Relaxed structures from a DFT study of an O vacancy near the interface of amorphous Al2O3 on amorphous SiO2

They can include metastable forms and reference structures, such as a clean host or a free molecule. Learned potentials proposed many of the starting structures, and made any amorphous part.

A reaction's end (Al52H2O147Si35), relaxed in r2SCAN:
236
Lattice="11 0 0 0 11 0 0 0 24.3453" pbc="T T T"
Al 2.384 8.397 0.046
Al 5.342 0.986 0.129
Al 2.488 2.893 0.147
O 2.867 6.321 0.202
Si 7.112 7.395 0.242
O 1.04 1.927 0.374
Si 8.881 5.124 0.403
O 4.196 8.668 0.384
O 4.064 2.147 0.514
Al 5.982 4.797 0.58
O 2.408 10.275 0.606
Al 0.904 0.19 0.77
Al 10.501 2.777 0.841
O 7.632 4.327 1.14
O 9.426 1.508 1.183
O 6.051 6.525 1.174
Al 9.838 7.74 1.227
O 8.076 8.287 1.245
O 9.538 6.01 1.634
Al 3.854 9.977 1.632
O 5.141 0.181 1.742
O 1.848 7.977 1.692
O 2.624 3.688 1.773
Al 2.37 6.296 1.934
O 5.422 4.094 2.078
Al 4.157 2.934 2.186
O 10.906 3.524 2.391
O 0.624 10.836 2.513
Al 8.502 1.248 2.579
O 10.504 8.507 2.602
Al 7.399 9.077 2.83
O 7.489 10.819 2.792
Al 5.417 6.763 2.911
O 5.781 8.456 2.942
Al 1.251 9.16 2.883
Al 7.12 4.097 2.997
Al 10.304 5.126 2.989
O 1.173 5.519 2.951
O 7.078 2.257 3.101
Al 1.501 3.668 3.202
O 3.672 6.422 3.184
O 3.066 9.842 3.193
Al 5.92 0.85 3.267
O 4.409 1.979 3.638
O 8.748 4.365 3.69
Al 0.319 0.849 3.923
O 1.648 1.978 3.898
O 6.358 5.605 3.922
O 9.601 1.342 3.972
O 8.37 8.37 4.09
O 10.154 6.25 4.324
Al 10.182 7.977 4.334
O 2.749 4.055 4.441
O 0.969 8.524 4.521
Al 3.858 10.26 4.7
O 5.541 10.816 4.684
Al 3.015 5.742 4.785
Al 3.151 2.324 4.994
Al 9.123 5.178 5.349
Al 9.412 2.369 5.407
O 10.871 3.326 5.402
O 0.245 10.876 5.456
O 2.99 0.517 5.606
O 3.549 8.781 5.636
O 4.401 5.692 5.814
Al 6.214 5.93 5.755
Al 7.877 8.205 5.805
O 7.992 6.378 6.006
Al 1.859 8.308 5.984
O 8.372 3.636 6.062
O 1.985 6.569 6.14
O 7.968 10.032 6.11
Al 6.496 0.021 6.228
O 6.094 7.719 6.168
O 9.829 8.334 6.185
Al 9.689 10.418 6.441
Al 1.589 0.136 6.591
O 6.55 1.66 6.608
O 9.498 1.229 6.736
O 3.534 2.946 6.689
O 10.286 5.475 6.736
Al 4.719 8.505 6.913
Al 10.991 3.929 7.019
O 6.1 4.588 7.022
Al 7.109 3.159 7.155
Al 4.338 4.545 7.265
O 5.589 9.986 7.262
O 1.677 9.502 7.36
Al 9.808 6.91 7.621
O 1.267 1.447 7.699
O 1.561 4.228 7.679
Al 1.847 5.94 7.877
Al 2.521 2.795 8.245
O 10.117 10.474 8.185
Al 10.507 1.309 8.33
O 3.566 5.891 8.33
O 10.137 3.109 8.369
O 0.456 6.972 8.461
O 8.741 8.121 8.516
O 3.989 8.753 8.544
O 8.705 5.7 8.763
O 7.368 3.292 8.956
O 4.258 3.629 8.977
Al 2.42 9.387 9.022
Al 5.697 9.623 9.007
Al 8.918 9.715 9.223
Al 8.989 4.048 9.338
O 7.312 10.415 9.31
Al 7.728 7.002 9.421
O 5.042 0.138 9.714
O 6.215 7.942 9.651
Al 5.841 3.668 9.827
O 1.93 2.719 9.934
O 2.418 10.861 9.977
Al 3.737 5.348 10.123
O 1.766 5.46 10.131
O 10.827 1.034 10.175
Al 0.679 6.883 10.239
O 1.898 8.21 10.313
O 5.636 5.312 10.391
Al 6.662 0.671 10.502
Al 1.571 1.238 10.821
O 9.498 9.875 10.836
O 8.288 1.246 10.919
O 9.803 4.164 10.882
O 5.91 2.428 11.102
O 4.011 6.868 11.147
Al 4.022 10.84 11.114
Si 9.64 0.423 11.201
Al 1.519 3.96 11.248
O 7.782 6.77 11.158
O 10.324 7.269 11.184
Al 5.868 6.994 11.258
Si 2.936 7.989 11.627
O 3.324 4.159 11.666
O 3.704 9.326 11.876
O 5.815 10.939 11.937
O 3.071 0.977 12.082
O 0.939 2.374 12.192
O 7.604 4.005 12.206
Si 9.065 7.094 12.157
Si 9.188 4.304 12.377
Si 6.442 2.996 12.587
O 0.906 4.976 12.556
O 10.18 0.626 12.712
O 1.993 7.398 12.779
O 6.042 7.785 12.835
O 9.27 5.762 13.047
O 8.612 8.27 13.165
Si 10.78 2.014 13.311
O 5.319 3.908 13.315
Si 3.71 4.044 13.262
O 9.73 3.207 13.401
Si 6.109 0.281 13.491
O 6.865 1.73 13.503
Si 1.636 5.989 13.544
Si 3.246 1.121 13.714
Si 7.121 8.457 13.825
O 3.127 2.71 13.998
O 3.069 5.324 14.023
O 6.935 10.07 14.116
O 4.669 0.522 14.181
O 2.154 0.236 14.494
O 0.658 6.377 14.742
O 0.153 1.749 14.852
O 7.1 7.842 15.323
Si 1.054 0.651 15.613
O 0.242 10.375 16.134
Si 10.972 6.5 16.178
O 9.796 5.407 16.427
O 10.337 7.977 16.379
O 1.778 1.34 16.857
Si 6.971 7.968 16.934
H 4.834 0.385 17.108
H 4.746 10.647 17.147
Si 10.671 9.316 17.214
O 1.148 6.303 17.255
O 5.45 7.529 17.326
O 8.138 1.11 17.553
O 7.776 6.685 17.56
O 1.801 3.791 17.673
Si 8.835 5.481 17.743
O 8.197 3.963 17.949
Si 7.868 10.452 17.914
O 3.199 8.433 17.963
O 9.379 9.895 17.969
Si 1.882 2.265 18.154
Si 1.911 5.298 18.237
O 3.458 5.799 18.233
Si 4.237 7.234 18.321
O 0.674 8.976 18.421
Si 8.007 2.439 18.549
O 3.314 1.994 18.863
O 9.77 6.049 18.952
Si 2.144 9.027 19.028
O 6.524 2.187 19.205
O 0.759 1.823 19.261
O 2.494 10.549 19.355
O 7.14 10.596 19.38
O 1.158 5.281 19.686
O 9.054 2.353 19.813
O 4.696 7.324 19.888
Si 3.302 0.799 19.959
Si 6.313 0.82 20.078
O 4.788 0.348 20.237
Si 10.689 5.726 20.248
O 2.281 8.102 20.354
Si 0.807 1.42 20.851
O 9.751 4.655 20.998
Si 3.611 7.522 21.084
O 2.4 1.31 21.233
Si 9.533 3.099 21.187
O 0.066 0.062 21.297
O 10.954 6.809 21.385
O 6.709 1.104 21.586
O 10.989 2.548 21.661
O 3.341 6.173 21.916
O 4.228 8.619 22.096
O 9.92 8.976 22.128
O 8.43 2.882 22.346
Si 10.993 7.849 22.608
Si 10.171 10.506 22.55
O 8.798 0.31 22.765
Si 7.711 1.492 22.77
O 1.509 8.317 22.928
O 2.466 4.05 23.251
Si 3.407 5.346 23.302
Si 5.034 9.128 23.365
O 5.099 10.698 23.384
O 6.452 8.343 23.497
O 4.94 4.89 23.597
O 7.981 6.204 23.873
O 10.46 7.335 24.045
O 10.882 10.455 23.984
O 6.848 1.725 24.113
O 9.972 4.128 24.202

A reaction's end (Al52H2O147Si35), relaxed in r2SCAN:
236
Lattice="11 0 0 0 11 0 0 0 24.3453" pbc="T T T"
Al 2.382 8.4 0.043
Al 5.341 0.989 0.123
Al 2.489 2.896 0.143
O 2.865 6.323 0.199
Si 7.112 7.401 0.24
O 1.04 1.931 0.369
Si 8.88 5.129 0.398
O 4.192 8.672 0.377
O 4.066 2.151 0.509
Al 5.981 4.803 0.576
O 2.403 10.278 0.603
Al 0.9 0.194 0.767
Al 10.502 2.782 0.836
O 7.631 4.332 1.135
O 9.428 1.511 1.178
O 6.051 6.53 1.17
Al 9.84 7.744 1.223
O 8.079 8.29 1.244
O 9.54 6.013 1.629
Al 3.852 9.981 1.625
O 5.141 0.184 1.736
O 1.848 7.98 1.688
O 2.623 3.69 1.769
Al 2.37 6.298 1.931
O 5.421 4.099 2.073
Al 4.158 2.938 2.181
O 10.906 3.527 2.387
O 0.623 10.839 2.51
Al 8.502 1.252 2.574
O 10.505 8.51 2.598
Al 7.4 9.08 2.826
O 7.49 10.823 2.787
O 1.173 5.522 2.949
Al 5.417 6.767 2.908
O 5.782 8.459 2.94
Al 1.251 9.164 2.879
Al 7.12 4.1 2.992
Al 10.305 5.129 2.985
O 7.077 2.26 3.095
Al 1.501 3.67 3.198
O 3.672 6.425 3.181
O 3.066 9.845 3.188
Al 5.92 0.853 3.262
O 4.41 1.981 3.633
O 8.748 4.368 3.685
Al 0.319 0.853 3.919
O 1.648 1.981 3.894
O 6.359 5.608 3.918
O 9.601 1.346 3.968
O 8.371 8.374 4.087
O 10.154 6.253 4.319
Al 10.183 7.981 4.331
O 2.749 4.057 4.437
O 0.97 8.527 4.518
Al 3.859 10.263 4.695
O 5.541 10.819 4.679
Al 3.015 5.745 4.781
Al 3.152 2.326 4.99
Al 9.123 5.181 5.345
Al 9.412 2.372 5.403
O 10.872 3.328 5.397
O 0.244 10.879 5.453
O 2.99 0.519 5.601
O 3.55 8.784 5.632
O 4.402 5.695 5.809
Al 6.214 5.933 5.751
Al 7.877 8.208 5.802
O 7.993 6.381 6.002
Al 1.86 8.31 5.98
O 8.373 3.639 6.058
O 1.986 6.571 6.137
O 7.969 10.035 6.107
Al 6.497 0.024 6.223
O 6.095 7.722 6.165
O 9.83 8.337 6.181
Al 9.689 10.421 6.437
Al 1.59 0.138 6.586
O 6.55 1.664 6.603
O 9.498 1.232 6.732
O 3.535 2.948 6.685
O 10.287 5.478 6.731
Al 4.72 8.509 6.909
Al 10.992 3.932 7.014
O 6.101 4.591 7.018
Al 7.11 3.162 7.151
Al 4.339 4.547 7.261
O 5.59 9.989 7.258
O 1.678 9.504 7.356
Al 9.809 6.913 7.616
O 1.268 1.45 7.695
O 1.562 4.231 7.674
Al 1.848 5.942 7.873
Al 2.522 2.797 8.24
O 10.118 10.477 8.181
Al 10.508 1.312 8.326
O 3.567 5.893 8.326
O 10.138 3.112 8.364
O 0.456 6.974 8.457
O 8.741 8.123 8.512
O 3.99 8.756 8.54
O 8.706 5.702 8.758
O 7.369 3.294 8.952
O 4.259 3.631 8.973
Al 2.42 9.39 9.018
Al 5.698 9.626 9.004
Al 8.919 9.717 9.22
Al 8.99 4.051 9.333
O 7.313 10.417 9.309
Al 7.729 7.004 9.417
O 6.215 7.944 9.646
O 5.043 0.14 9.712
Al 5.842 3.67 9.823
O 1.931 2.721 9.929
O 2.418 10.863 9.974
Al 3.738 5.349 10.118
O 1.767 5.462 10.125
O 10.827 1.037 10.171
Al 0.679 6.885 10.235
O 1.899 8.212 10.309
O 5.637 5.314 10.387
Al 6.661 0.672 10.502
Al 1.572 1.24 10.818
O 9.5 9.877 10.833
O 8.288 1.247 10.919
O 9.803 4.167 10.877
O 5.911 2.43 11.098
O 4.012 6.87 11.142
Al 4.022 10.842 11.112
Si 9.641 0.425 11.198
Al 1.52 3.962 11.243
O 7.783 6.772 11.153
O 10.325 7.271 11.18
Al 5.869 6.996 11.253
Si 2.936 7.991 11.623
O 3.324 4.16 11.661
O 3.705 9.328 11.871
O 5.811 10.943 11.936
O 3.074 0.979 12.08
O 0.941 2.377 12.187
O 7.604 4.007 12.202
Si 9.066 7.096 12.153
Si 9.188 4.306 12.372
Si 6.441 2.998 12.583
O 0.906 4.979 12.55
O 10.183 0.628 12.708
O 1.994 7.399 12.774
O 6.042 7.789 12.829
O 9.271 5.765 13.043
O 8.613 8.272 13.161
Si 10.782 2.017 13.306
O 5.319 3.912 13.31
Si 3.71 4.045 13.259
O 9.73 3.209 13.395
Si 6.107 0.284 13.491
O 6.861 1.733 13.502
Si 1.637 5.991 13.539
Si 3.247 1.121 13.712
Si 7.121 8.46 13.82
O 3.129 2.71 13.995
O 3.068 5.325 14.019
O 6.937 10.073 14.111
O 4.668 0.52 14.187
O 2.15 0.236 14.485
O 0.658 6.379 14.736
O 0.153 1.754 14.847
O 7.097 7.843 15.317
Si 1.05 0.651 15.605
O 0.234 10.377 16.124
Si 10.971 6.5 16.171
O 9.793 5.409 16.417
O 10.337 7.977 16.372
O 1.777 1.334 16.849
Si 6.962 7.965 16.927
Si 10.668 9.317 17.205
O 1.144 6.302 17.251
O 5.447 7.51 17.318
O 8.143 1.119 17.549
O 7.78 6.692 17.554
O 1.792 3.787 17.665
Si 8.836 5.485 17.736
O 8.196 3.97 17.943
Si 7.868 10.463 17.91
O 3.195 8.426 17.953
O 9.374 9.893 17.959
Si 1.881 2.262 18.144
Si 1.906 5.293 18.231
O 3.454 5.79 18.223
Si 4.231 7.226 18.311
O 0.673 8.982 18.412
Si 8.009 2.447 18.544
O 3.316 1.992 18.848
O 9.776 6.046 18.943
Si 2.145 9.027 19.018
O 6.527 2.198 19.203
O 0.76 1.819 19.253
O 2.499 10.549 19.342
O 7.148 10.61 19.378
O 1.159 5.28 19.683
O 9.057 2.36 19.808
Si 3.304 0.799 19.947
O 4.689 7.316 19.878
Si 6.316 0.831 20.074
O 4.792 0.349 20.217
Si 10.69 5.727 20.242
O 2.28 8.107 20.348
H 7.336 7.437 20.556
Si 0.81 1.421 20.844
H 7.926 7.81 20.811
O 9.752 4.659 20.997
Si 3.609 7.523 21.077
O 2.404 1.31 21.222
Si 9.537 3.103 21.183
O 0.069 0.065 21.294
O 10.955 6.815 21.377
O 6.701 1.115 21.585
O 10.994 2.551 21.654
O 3.336 6.176 21.913
O 4.237 8.618 22.085
O 9.923 8.979 22.122
O 8.434 2.882 22.343
Si 10.171 10.51 22.544
Si 10.997 7.852 22.602
O 8.794 0.309 22.752
Si 7.711 1.494 22.765
O 1.511 8.321 22.922
O 2.466 4.052 23.247
Si 3.406 5.349 23.298
Si 5.032 9.133 23.358
O 5.09 10.704 23.376
O 6.453 8.357 23.502
O 4.939 4.895 23.593
O 7.981 6.211 23.87
O 10.462 7.34 24.04
O 10.879 10.459 23.98
O 6.851 1.723 24.111
O 9.972 4.132 24.197

A reaction's end (Al52H2O147Si35), relaxed in r2SCAN:
236
Lattice="11 0 0 0 11 0 0 0 24.3453" pbc="T T T"
Al 2.395 8.458 0.044
Al 5.325 1.025 0.085
Al 2.471 2.936 0.131
O 2.867 6.377 0.195
Si 7.132 7.46 0.23
O 4.197 8.747 0.292
O 1.016 1.971 0.353
Si 8.905 5.209 0.417
O 4.043 2.175 0.484
Al 5.99 4.843 0.559
O 2.398 10.339 0.604
Al 0.886 0.235 0.777
Al 10.491 2.837 0.843
O 7.647 4.388 1.113
O 9.397 1.581 1.173
O 6.074 6.573 1.155
Al 9.859 7.811 1.229
O 8.097 8.357 1.229
Al 3.858 10.02 1.605
O 5.147 0.218 1.701
O 9.523 6.094 1.663
O 1.887 8.043 1.698
O 2.623 3.719 1.757
Al 2.376 6.352 1.925
O 5.427 4.126 2.047
Al 4.16 2.964 2.155
O 10.905 3.559 2.406
O 0.625 10.89 2.521
Al 8.495 1.294 2.576
O 10.523 8.56 2.61
Al 7.406 9.119 2.816
O 7.486 10.861 2.784
O 1.177 5.563 2.927
Al 5.428 6.803 2.894
O 5.785 8.498 2.911
Al 1.265 9.219 2.886
Al 7.123 4.135 2.978
Al 10.311 5.174 2.982
O 7.071 2.299 3.092
Al 5.915 0.884 3.244
Al 1.509 3.708 3.185
O 3.684 6.458 3.173
O 3.079 9.893 3.175
O 4.405 2.009 3.611
O 8.747 4.411 3.674
Al 0.314 0.901 3.931
O 1.652 2.019 3.888
O 6.354 5.636 3.908
O 9.589 1.369 3.971
O 8.373 8.39 4.07
O 10.171 6.278 4.332
Al 10.194 8.008 4.328
O 2.754 4.093 4.424
O 0.981 8.562 4.517
Al 3.86 10.295 4.688
O 5.541 10.85 4.668
Al 3.028 5.776 4.772
Al 3.147 2.354 4.975
Al 9.123 5.195 5.337
Al 9.397 2.369 5.422
O 10.868 3.302 5.417
O 0.237 10.909 5.455
O 2.984 0.543 5.594
O 3.553 8.807 5.612
Al 6.214 5.949 5.745
O 4.4 5.725 5.817
Al 7.878 8.223 5.784
O 7.997 6.396 6.002
Al 1.868 8.333 5.973
O 8.363 3.652 6.05
O 1.986 6.593 6.124
O 6.096 7.741 6.134
O 7.964 10.044 6.098
Al 6.493 0.037 6.216
O 9.829 8.357 6.173
Al 9.686 10.425 6.44
Al 1.588 0.155 6.584
O 6.545 1.675 6.603
O 9.475 1.229 6.748
O 3.521 2.97 6.668
O 10.292 5.476 6.721
Al 4.72 8.518 6.887
Al 10.979 3.925 7.024
O 6.094 4.604 7.011
Al 7.101 3.175 7.15
O 5.587 9.997 7.249
Al 4.333 4.553 7.258
O 1.675 9.516 7.347
Al 9.806 6.91 7.603
O 1.261 1.457 7.699
O 1.546 4.235 7.677
Al 1.83 5.948 7.843
Al 2.517 2.807 8.239
O 10.119 10.473 8.183
Al 10.5 1.309 8.333
O 3.535 5.869 8.332
O 10.123 3.107 8.371
O 0.448 6.971 8.453
O 8.755 8.116 8.512
O 3.978 8.744 8.517
O 8.707 5.691 8.741
O 7.349 3.295 8.955
O 4.245 3.6 8.96
Al 2.409 9.378 9.012
Al 5.698 9.602 8.989
Al 8.931 9.705 9.227
Al 8.972 4.044 9.336
O 7.314 10.377 9.318
Al 7.737 6.993 9.399
O 6.203 7.9 9.59
O 5.045 0.105 9.713
Al 5.815 3.63 9.834
O 1.918 2.731 9.925
O 2.415 10.855 9.958
Al 3.694 5.324 10.122
O 10.824 1.028 10.172
O 1.728 5.453 10.163
Al 0.649 6.879 10.237
O 1.863 8.212 10.31
O 5.591 5.273 10.389
Al 6.66 0.627 10.514
Al 1.576 1.241 10.799
O 9.513 9.86 10.841
O 8.285 1.217 10.92
O 9.776 4.157 10.882
O 5.901 2.375 11.1
O 7.756 6.733 11.13
O 3.969 6.866 11.095
Al 4.012 10.815 11.101
Si 9.646 0.409 11.205
Al 5.825 6.951 11.184
O 10.292 7.25 11.194
Al 1.498 3.958 11.265
Si 2.905 7.976 11.622
O 3.312 4.147 11.668
O 3.654 9.322 11.883
O 5.812 10.876 11.939
O 3.091 0.996 12.041
O 0.932 2.37 12.171
O 7.575 3.954 12.209
Si 9.021 7.061 12.152
Si 9.153 4.278 12.373
Si 6.434 2.921 12.595
O 0.901 4.945 12.612
O 10.187 0.619 12.716
O 5.949 7.751 12.737
O 1.98 7.368 12.783
O 9.235 5.734 13.046
O 8.516 8.206 13.175
Si 10.782 2.019 13.296
O 5.307 3.826 13.323
Si 3.705 4.018 13.263
O 9.706 3.185 13.391
Si 6.081 0.201 13.503
O 6.865 1.643 13.5
Si 1.648 5.967 13.577
Si 3.235 1.111 13.676
Si 6.999 8.341 13.795
O 3.093 2.691 13.991
O 3.095 5.31 14.027
O 4.642 0.503 14.172
O 6.817 9.941 14.159
O 2.118 0.207 14.396
O 0.19 1.803 14.832
O 0.72 6.354 14.823
O 6.86 7.547 15.203
Si 1.05 0.639 15.534
O 0.169 10.395 15.996
Si 0.023 6.521 16.25
O 10.416 8.003 16.438
O 9.802 5.502 16.551
H 7.243 10.779 16.73
O 1.817 1.229 16.804
Si 6.559 7.507 16.789
O 5.259 6.596 17.162
Si 10.689 9.404 17.177
H 6.33 8.857 17.304
O 1.127 6.24 17.385
O 7.781 6.835 17.586
O 8.633 1.615 17.695
O 1.454 3.632 17.709
O 3.212 8.067 17.823
Si 8.13 0.061 17.856
Si 8.864 5.699 17.866
O 9.36 10.009 17.861
Si 1.753 2.114 18.131
O 8.187 4.263 18.135
Si 1.709 5.094 18.344
Si 4.13 6.792 18.284
O 0.808 9.178 18.323
O 3.282 5.421 18.454
Si 8.153 2.78 18.724
Si 2.31 8.948 18.845
O 3.192 2.003 18.866
O 2.98 10.392 19.044
O 0.672 1.489 19.193
O 6.623 2.436 19.176
O 9.71 6.226 19.153
O 7.322 10.947 19.286
Si 3.379 0.723 19.848
O 0.969 5.101 19.782
O 4.691 7.131 19.79
O 9.123 2.627 20.01
Si 6.425 1.076 20.053
O 4.909 0.6 20.236
O 2.359 8.143 20.261
Si 10.63 5.771 20.408
Si 0.782 1.32 20.819
Si 3.669 7.521 21.003
O 2.351 0.951 21.113
O 9.732 4.779 21.32
O 10.788 0.219 21.433
Si 9.742 3.186 21.391
O 0.11 6.873 21.44
O 6.861 1.407 21.546
O 0.29 2.696 21.52
O 3.324 6.245 21.921
O 4.367 8.639 21.947
O 9.922 8.956 22.178
O 8.86 2.643 22.627
Si 0.074 7.914 22.65
Si 10.016 10.482 22.664
O 8.532 0.052 22.933
Si 7.767 1.469 22.861
O 1.57 8.467 22.902
O 2.477 4.101 23.244
Si 3.409 5.403 23.294
Si 5.062 9.181 23.275
O 5.138 10.758 23.294
O 6.473 8.399 23.481
O 4.947 4.956 23.578
O 8.038 6.293 23.867
O 6.818 1.814 24.118
O 10.6 7.384 24.104
O 10.795 10.475 24.065
O 10.044 4.251 24.252

A reaction's end (Al52H2O147Si35), relaxed in HSE06:
236
Lattice="11 0 0 0 11 0 0 0 24.3453" pbc="T T T"
Al 5.344 0.992 0.123
Al 2.368 8.407 0.057
Al 2.487 2.892 0.157
O 2.866 6.319 0.22
Si 7.104 7.397 0.264
O 1.034 1.933 0.383
Si 8.867 5.125 0.416
O 4.176 8.684 0.39
O 4.066 2.149 0.518
Al 5.973 4.808 0.596
O 2.381 10.279 0.617
Al 0.878 0.199 0.783
Al 10.495 2.778 0.856
O 9.441 1.497 1.212
O 7.619 4.335 1.156
O 6.041 6.53 1.191
Al 9.833 7.737 1.233
O 8.073 8.282 1.263
O 9.542 6.007 1.636
Al 3.834 10.001 1.626
O 5.136 0.189 1.74
O 1.847 7.981 1.702
O 2.623 3.674 1.783
Al 2.372 6.303 1.947
O 5.417 4.091 2.088
Al 4.157 2.929 2.191
O 10.906 3.529 2.399
O 0.618 10.841 2.527
Al 8.5 1.246 2.594
O 10.507 8.503 2.604
Al 7.399 9.078 2.844
O 7.482 10.821 2.799
Al 5.417 6.763 2.928
Al 1.248 9.167 2.887
Al 7.114 4.098 3.005
Al 10.303 5.125 2.994
O 1.176 5.517 2.954
O 5.793 8.447 2.966
O 7.075 2.256 3.103
Al 1.502 3.672 3.207
O 3.671 6.425 3.197
O 3.065 9.855 3.193
Al 5.916 0.85 3.268
O 4.402 1.975 3.642
O 8.742 4.368 3.694
Al 0.314 0.856 3.935
O 1.638 1.988 3.915
O 6.352 5.599 3.93
O 9.596 1.343 3.987
O 8.38 8.382 4.098
O 10.152 6.251 4.323
Al 10.184 7.978 4.339
O 2.75 4.057 4.445
O 0.967 8.532 4.526
Al 3.855 10.275 4.699
O 5.538 10.826 4.69
Al 3.02 5.742 4.792
Al 3.145 2.329 4.999
Al 9.408 2.378 5.413
O 10.858 3.344 5.403
Al 9.122 5.181 5.351
O 0.242 10.879 5.465
O 2.982 0.524 5.609
O 3.553 8.796 5.635
O 4.401 5.698 5.822
Al 6.214 5.933 5.761
Al 7.884 8.206 5.81
O 7.989 6.38 6.002
Al 1.866 8.317 5.982
O 8.371 3.642 6.068
O 1.992 6.579 6.141
O 7.971 10.034 6.113
Al 6.5 0.024 6.231
O 6.099 7.721 6.175
O 9.827 8.332 6.189
Al 9.686 10.43 6.442
Al 1.586 0.139 6.596
O 6.563 1.66 6.61
O 9.502 1.237 6.736
O 3.526 2.953 6.695
O 10.283 5.484 6.737
Al 4.727 8.518 6.905
Al 10.978 3.936 7.022
O 6.094 4.585 7.016
Al 7.106 3.162 7.156
Al 4.337 4.546 7.27
O 5.596 9.991 7.266
O 1.686 9.506 7.363
Al 9.809 6.914 7.626
O 1.265 1.453 7.7
O 1.548 4.232 7.679
Al 1.844 5.941 7.872
Al 2.512 2.805 8.242
O 10.11 10.485 8.182
Al 10.506 1.316 8.327
O 3.556 5.883 8.331
O 10.129 3.114 8.37
O 0.457 6.965 8.467
O 8.746 8.124 8.518
O 3.997 8.752 8.535
O 8.705 5.71 8.761
O 7.363 3.304 8.953
O 4.261 3.634 8.979
Al 2.431 9.384 9.023
Al 5.701 9.615 9.009
Al 8.919 9.719 9.221
Al 8.981 4.058 9.334
O 7.311 10.404 9.32
Al 7.736 7.009 9.425
O 5.046 0.125 9.72
O 6.219 7.936 9.65
Al 5.841 3.669 9.832
O 1.939 2.717 9.934
O 2.421 10.857 9.976
Al 3.739 5.344 10.118
O 1.77 5.455 10.139
O 10.829 1.035 10.167
Al 0.683 6.877 10.245
O 1.904 8.204 10.308
O 5.635 5.31 10.392
Al 6.661 0.658 10.509
Al 1.572 1.236 10.814
O 9.509 9.876 10.827
O 8.288 1.232 10.91
O 9.777 4.167 10.879
O 5.92 2.426 11.102
O 4.016 6.864 11.139
Al 4.019 10.833 11.114
Si 9.644 0.422 11.19
O 7.786 6.769 11.157
O 10.328 7.265 11.189
Al 1.537 3.955 11.253
Al 5.871 6.988 11.252
Si 2.941 7.981 11.62
O 3.334 4.155 11.668
O 3.705 9.317 11.867
O 5.805 10.939 11.939
O 3.066 0.964 12.082
O 0.942 2.37 12.182
O 7.598 4 12.23
Si 9.067 7.088 12.157
Si 9.18 4.3 12.377
Si 6.44 2.985 12.592
O 0.918 4.966 12.559
O 10.183 0.627 12.698
O 2.002 7.385 12.77
O 6.042 7.772 12.83
O 9.271 5.757 13.043
O 8.605 8.257 13.168
Si 10.783 2.01 13.298
O 5.317 3.891 13.322
Si 3.713 4.036 13.264
O 9.737 3.204 13.391
Si 6.101 0.273 13.492
O 6.858 1.718 13.506
Si 1.647 5.981 13.542
Si 3.244 1.113 13.71
Si 7.113 8.447 13.821
O 3.127 2.7 13.99
O 3.074 5.315 14.024
O 6.927 10.059 14.106
O 4.664 0.515 14.181
O 2.154 0.231 14.492
O 0.671 6.375 14.738
O 0.149 1.738 14.836
O 7.078 7.844 15.321
Si 1.053 0.652 15.604
O 0.252 10.378 16.139
Si 10.984 6.498 16.171
O 9.805 5.412 16.417
O 10.362 7.978 16.373
O 1.775 1.359 16.836
Si 6.972 7.969 16.931
H 4.891 0.397 17.04
H 4.793 10.66 17.091
O 1.157 6.297 17.247
Si 10.684 9.314 17.212
O 5.46 7.534 17.351
O 8.132 1.095 17.532
O 7.781 6.683 17.54
O 1.799 3.794 17.688
Si 8.832 5.475 17.724
O 8.192 3.955 17.91
Si 7.871 10.436 17.894
O 3.209 8.427 17.977
O 9.383 9.887 17.953
Si 1.884 2.264 18.143
Si 1.912 5.301 18.241
O 3.458 5.798 18.238
Si 4.243 7.228 18.334
O 0.686 8.98 18.42
Si 8.01 2.432 18.517
O 3.317 1.99 18.841
O 9.756 6.034 18.943
Si 2.153 9.026 19.034
O 0.767 1.804 19.244
O 6.536 2.18 19.187
O 7.127 10.582 19.346
O 2.503 10.548 19.352
O 1.149 5.304 19.681
O 9.065 2.365 19.771
Si 3.304 0.805 19.943
O 4.695 7.306 19.901
Si 6.318 0.811 20.05
O 4.79 0.361 20.218
Si 10.676 5.733 20.24
O 2.293 8.111 20.365
Si 0.812 1.42 20.835
O 9.749 4.656 20.989
Si 3.614 7.517 21.095
O 2.405 1.321 21.214
Si 9.532 3.099 21.152
O 0.079 0.069 21.304
O 10.93 6.817 21.379
O 6.727 1.066 21.558
O 10.988 2.553 21.624
O 3.34 6.175 21.934
O 4.238 8.61 22.105
O 9.925 8.987 22.121
O 8.424 2.87 22.301
Si 10.179 10.513 22.549
Si 10.978 7.849 22.608
Si 7.712 1.485 22.741
O 8.811 0.319 22.765
O 1.494 8.3 22.943
O 2.47 4.051 23.268
Si 3.405 5.349 23.32
Si 5.026 9.131 23.377
O 5.083 10.7 23.391
O 6.444 8.354 23.528
O 4.936 4.896 23.613
O 7.963 6.203 23.893
O 10.428 7.343 24.04
O 10.883 10.458 23.983
O 6.846 1.721 24.078
O 9.94 4.114 24.215
